Relaxed structures from a DFT study of Al(MeCp)(CH3) adsorbed on Al/Sc-terminated Al3Sc(111)

They can include metastable forms and reference structures, such as a clean host or a free molecule. Learned potentials proposed many of the starting structures, and made any amorphous part.

A slab (Al49C7H10Sc16), relaxed in rev-vdW-DF2 with the first 32 atoms held:
82
Lattice="11.5808 0 0 -5.7904 10.0292 0 0 0 25" pbc="T T F"
Sc 0 0 6
Al 2.895 0 6
Sc 5.79 0 6
Al 8.686 0 6
Al -1.448 2.507 6
Al 1.448 2.507 6
Al 4.343 2.507 6
Al 7.238 2.507 6
Sc -2.895 5.015 6
Al 0 5.015 6
Sc 2.895 5.015 6
Al 5.79 5.015 6
Al -4.343 7.522 6
Al -1.448 7.522 6
Al 1.448 7.522 6
Al 4.343 7.522 6
Al 1.448 0.836 8.364
Al 4.343 0.836 8.364
Al 7.238 0.836 8.364
Al 10.133 0.836 8.364
Sc 0 3.343 8.364
Al 2.895 3.343 8.364
Sc 5.79 3.343 8.364
Al 8.686 3.343 8.364
Al -1.448 5.85 8.364
Al 1.448 5.85 8.364
Al 4.343 5.85 8.364
Al 7.238 5.85 8.364
Sc -2.895 8.358 8.364
Al 0 8.358 8.364
Sc 2.895 8.358 8.364
Al 5.79 8.358 8.364
Sc 2.888 1.674 10.717
Sc 8.683 1.667 10.71
Al 4.347 4.161 10.743
Sc 0 6.688 10.71
Sc 5.79 6.685 10.719
Al -0.006 1.71 10.774
Al 5.786 1.707 10.773
Al -1.45 4.178 10.783
Al 1.406 4.161 10.771
Al 7.214 4.164 10.804
Al -2.896 6.713 10.804
Al 2.896 6.714 10.757
Al -4.326 9.193 10.754
Al -1.481 9.178 10.77
Al 1.475 9.176 10.764
Al 4.322 9.178 10.76
Sc 2.899 5.011 13.052
Sc -5.788 10.027 13.073
Sc 0.003 10.024 13.055
Al -1.408 2.497 13.195
Al 4.358 2.513 13.236
Al 7.224 2.474 13.249
Al 0.032 4.984 13.195
Al 5.753 4.962 13.186
Sc 8.686 5.012 13.198
Al -1.432 7.549 13.245
Al 1.473 7.533 13.238
Al 4.34 7.519 13.203
Al -4.32 7.565 13.196
Al -2.892 10.007 13.231
Al 2.892 9.991 13.232
Al 1.439 2.513 13.276
H -1.971 4.554 15.276
Al 7.082 5.846 15.373
H -5.189 9.507 15.579
C -2.777 4.952 15.93
H 4.718 9.854 16.149
H 3.316 7.598 16.16
C 5.662 9.352 16.408
C 4.262 7.173 16.493
H 8.51 4.092 16.554
H -2.263 5.687 16.574
H 3.757 5.011 16.742
C 5.457 7.895 16.663
C 4.489 5.816 16.803
C 6.469 6.977 17.076
C 5.84 5.656 17.176
H -5.482 9.87 17.276
H -4.17 7.257 17.552
H 6.271 4.788 17.676

A slab (Al49C7H10Sc16), relaxed in rev-vdW-DF2 with the first 32 atoms held:
82
Lattice="11.5808 0 0 -5.7904 10.0292 0 0 0 25" pbc="T T F"
Sc 0 0 6
Al 2.895 0 6
Sc 5.79 0 6
Al 8.686 0 6
Al -1.448 2.507 6
Al 1.448 2.507 6
Al 4.343 2.507 6
Al 7.238 2.507 6
Sc -2.895 5.015 6
Al 0 5.015 6
Sc 2.895 5.015 6
Al 5.79 5.015 6
Al -4.343 7.522 6
Al -1.448 7.522 6
Al 1.448 7.522 6
Al 4.343 7.522 6
Al 1.448 0.836 8.364
Al 4.343 0.836 8.364
Al 7.238 0.836 8.364
Al 10.133 0.836 8.364
Sc 0 3.343 8.364
Al 2.895 3.343 8.364
Sc 5.79 3.343 8.364
Al 8.686 3.343 8.364
Al -1.448 5.85 8.364
Al 1.448 5.85 8.364
Al 4.343 5.85 8.364
Al 7.238 5.85 8.364
Sc -2.895 8.358 8.364
Al 0 8.358 8.364
Sc 2.895 8.358 8.364
Al 5.79 8.358 8.364
Sc 2.887 1.676 10.71
Sc 8.678 1.671 10.731
Sc -0.011 6.681 10.692
Sc 5.788 6.689 10.72
Al -0.002 1.716 10.771
Al 5.776 1.698 10.793
Al -1.423 4.159 10.761
Al 1.436 4.173 10.782
Al 4.352 4.17 10.787
Al 7.204 4.168 10.761
Al -2.9 6.724 10.763
Al 2.897 6.724 10.789
Al -4.311 9.18 10.76
Al -1.464 9.193 10.785
Al 1.449 9.203 10.761
Al 4.32 9.187 10.754
Sc 0.026 0.012 13.048
Sc -2.891 5.016 13.05
Al 1.367 7.519 13.049
Al 1.435 2.513 13.239
Al 4.366 2.519 13.227
Al 7.215 2.57 13.153
Al -0.023 4.973 13.206
Sc 2.899 5.042 13.175
Al 5.812 4.979 13.208
Al -1.49 7.524 13.174
Al 4.466 7.535 13.244
Al -4.297 7.552 13.237
Al -2.89 10.02 13.246
Sc 0.029 10.026 13.223
Al 2.948 9.965 13.178
Al -1.426 2.515 13.264
Al 2.718 7.029 15.206
H 3.019 4.295 15.476
H 5.254 0.285 15.793
H 7.631 1.603 15.762
C 7.499 0.542 15.97
C 0.45 9.862 15.96
C 2.862 5.224 16.067
H -0.229 6.604 16.143
C 0.658 8.565 16.415
C 2.697 9.709 16.403
H -1.389 7.907 16.472
C 2.099 8.401 16.648
H 3.746 9.958 16.554
H 1.955 5.039 16.666
H 3.73 5.266 16.749
C -0.383 7.537 16.716
H 2.428 7.812 17.517
H -0.364 7.263 17.784

A slab (Al49C7H10Sc16), relaxed in rev-vdW-DF2 with the first 32 atoms held:
82
Lattice="11.5808 0 0 -5.7904 10.0292 0 0 0 25" pbc="T T F"
Sc 0 0 6
Al 2.895 0 6
Sc 5.79 0 6
Al 8.686 0 6
Al -1.448 2.507 6
Al 1.448 2.507 6
Al 4.343 2.507 6
Al 7.238 2.507 6
Sc -2.895 5.015 6
Al 0 5.015 6
Sc 2.895 5.015 6
Al 5.79 5.015 6
Al -4.343 7.522 6
Al -1.448 7.522 6
Al 1.448 7.522 6
Al 4.343 7.522 6
Al 1.448 0.836 8.364
Al 4.343 0.836 8.364
Al 7.238 0.836 8.364
Al 10.133 0.836 8.364
Sc 0 3.343 8.364
Al 2.895 3.343 8.364
Sc 5.79 3.343 8.364
Al 8.686 3.343 8.364
Al -1.448 5.85 8.364
Al 1.448 5.85 8.364
Al 4.343 5.85 8.364
Al 7.238 5.85 8.364
Sc -2.895 8.358 8.364
Al 0 8.358 8.364
Sc 2.895 8.358 8.364
Al 5.79 8.358 8.364
Sc 2.892 1.669 10.709
Sc 8.679 1.673 10.723
Sc 0 6.689 10.726
Sc 5.803 6.683 10.688
Al -0.001 1.695 10.791
Al 5.783 1.713 10.767
Al -1.429 4.16 10.758
Al 1.431 4.161 10.789
Al 4.345 4.171 10.786
Al 7.205 4.159 10.77
Al -2.892 6.727 10.769
Al 2.885 6.693 10.76
Al -4.335 9.193 10.78
Al -1.49 9.177 10.773
Al 1.46 9.185 10.754
Al 4.308 9.182 10.786
Al 4.401 7.453 13.048
Sc 5.767 0.019 13.055
Sc -2.899 5.021 13.054
Al -0.042 4.965 13.149
Al 8.614 0.093 13.238
Al -1.431 2.547 13.209
Al 1.435 2.526 13.232
Sc 2.884 5.049 13.216
Al 5.802 4.978 13.184
Al -4.297 7.532 13.208
Al 1.467 7.608 13.168
Al -2.901 10.01 13.227
Sc 5.767 10.022 13.171
Al 4.34 2.53 13.253
Al 7.198 2.533 13.251
Al -1.458 7.537 13.263
Al 4.135 8.883 15.199
H 0.615 0.413 15.466
H 2.772 4.473 15.729
H 0.482 5.935 15.822
C 2.706 5.55 15.931
C 1.486 6.32 16.005
H 0.97 9.564 16.082
C 5.662 9.861 16.054
C 3.755 6.356 16.34
H 4.795 6.051 16.451
C 1.775 7.597 16.46
C 3.224 7.69 16.64
H -0.233 8.355 16.602
H 6.257 9.139 16.639
H 11.012 0.568 16.748
C 0.803 8.693 16.747
H 3.62 8.235 17.51
H 0.906 9.063 17.78

A slab (Al49C7H10Sc16), relaxed in rev-vdW-DF2 with the first 32 atoms held:
82
Lattice="11.5808 0 0 -5.7904 10.0292 0 0 0 25" pbc="T T F"
Sc 0 0 6
Al 2.895 0 6
Sc 5.79 0 6
Al 8.686 0 6
Al -1.448 2.507 6
Al 1.448 2.507 6
Al 4.343 2.507 6
Al 7.238 2.507 6
Sc -2.895 5.015 6
Al 0 5.015 6
Sc 2.895 5.015 6
Al 5.79 5.015 6
Al -4.343 7.522 6
Al -1.448 7.522 6
Al 1.448 7.522 6
Al 4.343 7.522 6
Al 1.448 0.836 8.364
Al 4.343 0.836 8.364
Al 7.238 0.836 8.364
Al 10.133 0.836 8.364
Sc 0 3.343 8.364
Al 2.895 3.343 8.364
Sc 5.79 3.343 8.364
Al 8.686 3.343 8.364
Al -1.448 5.85 8.364
Al 1.448 5.85 8.364
Al 4.343 5.85 8.364
Al 7.238 5.85 8.364
Sc -2.895 8.358 8.364
Al 0 8.358 8.364
Sc 2.895 8.358 8.364
Al 5.79 8.358 8.364
Sc 2.9 1.673 10.704
Sc 8.666 1.669 10.679
Sc -0.003 6.685 10.725
Sc 5.785 6.685 10.705
Al 0.009 1.67 10.759
Al 5.786 1.712 10.769
Al -1.421 4.169 10.794
Al 1.426 4.165 10.755
Al 4.378 4.166 10.763
Al 7.219 4.176 10.788
Al -2.901 6.702 10.795
Al 2.895 6.726 10.764
Al -4.331 9.182 10.803
Al -1.483 9.173 10.776
Al 1.469 9.177 10.763
Al 4.332 9.186 10.789
Al 10.068 2.439 13.028
Sc 2.91 5.026 13.049
Sc 5.789 0.009 13.057
Al 1.438 2.567 13.136
Sc 0.004 0.034 13.235
Al 4.357 2.532 13.247
Al 7.2 2.506 13.23
Sc -2.87 5.009 13.193
Al 5.781 4.995 13.227
Al 1.478 7.546 13.242
Al 4.339 7.532 13.241
Al -4.33 7.552 13.215
Al -1.461 7.565 13.221
Al -2.88 10.012 13.216
Al 2.87 10.005 13.179
Al 0.051 5.073 13.272
Al -1.354 3.727 15.245
H 8.219 5.63 15.44
H -5.421 9.444 15.743
H 1.571 1.795 15.879
H 3.156 8.844 15.879
C -0.113 0.362 16.024
C -2.731 4.946 16.05
C 0.522 1.596 16.097
C 10.144 0.476 16.593
H 8.14 4.352 16.647
C -0.406 2.567 16.66
H -2.182 5.625 16.725
C 3.396 9.378 16.814
C 9.974 1.786 16.998
H 2.453 9.738 17.249
H -0.022 3.331 17.351
H 9.094 2.176 17.509
H 3.828 8.632 17.501

A slab (Al49C7H10Sc16), relaxed in rev-vdW-DF2 with the first 32 atoms held:
82
Lattice="11.5808 0 0 -5.7904 10.0292 0 0 0 25" pbc="T T F"
Sc 0 0 6
Al 2.895 0 6
Sc 5.79 0 6
Al 8.686 0 6
Al -1.448 2.507 6
Al 1.448 2.507 6
Al 4.343 2.507 6
Al 7.238 2.507 6
Sc -2.895 5.015 6
Al 0 5.015 6
Sc 2.895 5.015 6
Al 5.79 5.015 6
Al -4.343 7.522 6
Al -1.448 7.522 6
Al 1.448 7.522 6
Al 4.343 7.522 6
Al 1.448 0.836 8.364
Al 4.343 0.836 8.364
Al 7.238 0.836 8.364
Al 10.133 0.836 8.364
Sc 0 3.343 8.364
Al 2.895 3.343 8.364
Sc 5.79 3.343 8.364
Al 8.686 3.343 8.364
Al -1.448 5.85 8.364
Al 1.448 5.85 8.364
Al 4.343 5.85 8.364
Al 7.238 5.85 8.364
Sc -2.895 8.358 8.364
Al 0 8.358 8.364
Sc 2.895 8.358 8.364
Al 5.79 8.358 8.364
Sc 2.888 1.675 10.71
Sc 8.679 1.672 10.725
Sc -0.015 6.681 10.691
Sc 5.787 6.689 10.722
Al -0.001 1.714 10.769
Al 5.777 1.699 10.793
Al -1.424 4.16 10.763
Al 1.433 4.172 10.782
Al 4.352 4.171 10.786
Al 7.203 4.167 10.764
Al -2.901 6.724 10.768
Al 2.896 6.722 10.784
Al -4.313 9.18 10.761
Al -1.466 9.191 10.791
Al 1.45 9.202 10.76
Al 4.317 9.187 10.757
Al 1.37 7.514 13.039
Sc 0.025 0.013 13.053
Sc -2.892 5.015 13.054
Al -1.425 2.519 13.25
Al 1.434 2.512 13.235
Al 4.369 2.517 13.224
Al 7.22 2.562 13.164
Al -0.025 4.976 13.213
Sc 2.899 5.041 13.173
Al 5.811 4.976 13.209
Al -1.486 7.52 13.199
Al 4.463 7.537 13.246
Al -4.298 7.552 13.237
Sc 0.033 10.023 13.217
Al 2.944 9.974 13.169
Al -2.887 10.019 13.255
Al 2.716 7.02 15.2
H 2.976 4.275 15.459
H 5.407 0.406 15.725
H 7.832 1.627 15.853
C 0.575 9.94 15.934
C 7.648 0.566 16.031
C 2.829 5.206 16.048
H 4.906 9.402 16.105
C 0.726 8.624 16.334
H -0.068 7.885 16.433
C 2.802 9.693 16.491
H 1.911 5.036 16.636
C 2.141 8.396 16.649
H 10.263 1.005 16.674
H 3.688 5.236 16.74
C 4.239 9.966 16.787
H 2.396 7.772 17.518
H 4.506 9.659 17.812
